Relaxed point defects in Zr5N6 (C2/m)

Each is one defect in a periodic cell, named by the atoms that it adds and removes. Nearby atoms may have rearranged, and its site needn't be the most stable one. Unless it was free, the lattice is the bulk crystal's, which may come from another functional.

One interstitial Br atom (BrN36Zr30), relaxed in r2SCAN with the lattice free:
67
Lattice="6.5495 4.8774 5.2564 6.5495 -4.8774 5.2564 3.7019 0 -10.5344" pbc="T T T"
Zr 5.494 0.011 -7.964
N 3.704 0.011 -6.652
N 6.512 -1.606 -6.599
N 6.512 1.628 -6.599
Zr 4.588 -1.566 -5.224
Zr 10.305 -1.586 -5.233
Zr 7.499 0.011 -5.203
Zr 4.588 1.588 -5.224
Zr 10.305 1.608 -5.233
N 8.319 -1.687 -4.021
N 5.677 0.011 -3.992
N 11.325 0.011 -3.984
N 8.319 1.709 -4.021
N 11.203 -3.125 -3.89
N 11.203 3.147 -3.89
Zr 9.25 -3.284 -2.714
Zr 9.25 3.306 -2.714
Zr 6.499 -1.617 -2.612
Zr 12.154 -1.563 -2.611
Zr 6.499 1.639 -2.612
Zr 12.154 1.585 -2.611
N 1.943 0.011 -1.391
N 7.509 -3.124 -1.271
N 4.707 -1.717 -1.285
N 7.371 0.011 -1.285
N 12.881 0.011 -1.254
N 4.707 1.739 -1.285
N 7.509 3.146 -1.271
N 10.325 -1.699 -1.234
N 10.325 1.721 -1.234
Zr 8.437 -4.866 -0.072
Zr 2.773 -1.527 -0.086
Zr 5.529 0.011 -0.068
Zr 2.773 1.549 -0.086
Zr 8.372 -1.531 -0.019
Zr 13.957 -1.536 0.048
Zr 11.172 0.011 0.033
Zr 8.372 1.553 -0.019
Zr 13.957 1.558 0.048
N 6.472 -1.697 1.214
N 12.098 -1.701 1.232
N 6.472 1.719 1.214
N 12.098 1.722 1.232
N 9.279 -3.129 1.254
N 3.705 0.011 1.31
N 9.403 0.011 1.256
N 9.279 3.151 1.254
N 14.865 0.011 1.381
Zr 7.577 -3.283 2.607
Zr 4.713 -1.581 2.551
Zr 10.273 -1.636 2.637
Zr 4.713 1.603 2.551
Zr 10.273 1.657 2.637
Zr 7.577 3.304 2.607
N 5.635 -2.851 3.933
N 5.635 2.873 3.933
N 8.453 -1.656 4.005
N 5.499 0.011 4.017
N 11.131 0.011 3.987
N 8.453 1.678 4.005
Zr 12.186 -1.541 5.249
Zr 9.359 0.011 5.225
Zr 12.186 1.562 5.249
N 13.212 0.011 6.445
N 10.251 -1.711 6.524
N 10.251 1.733 6.524
Br 12.11 0.011 9.123
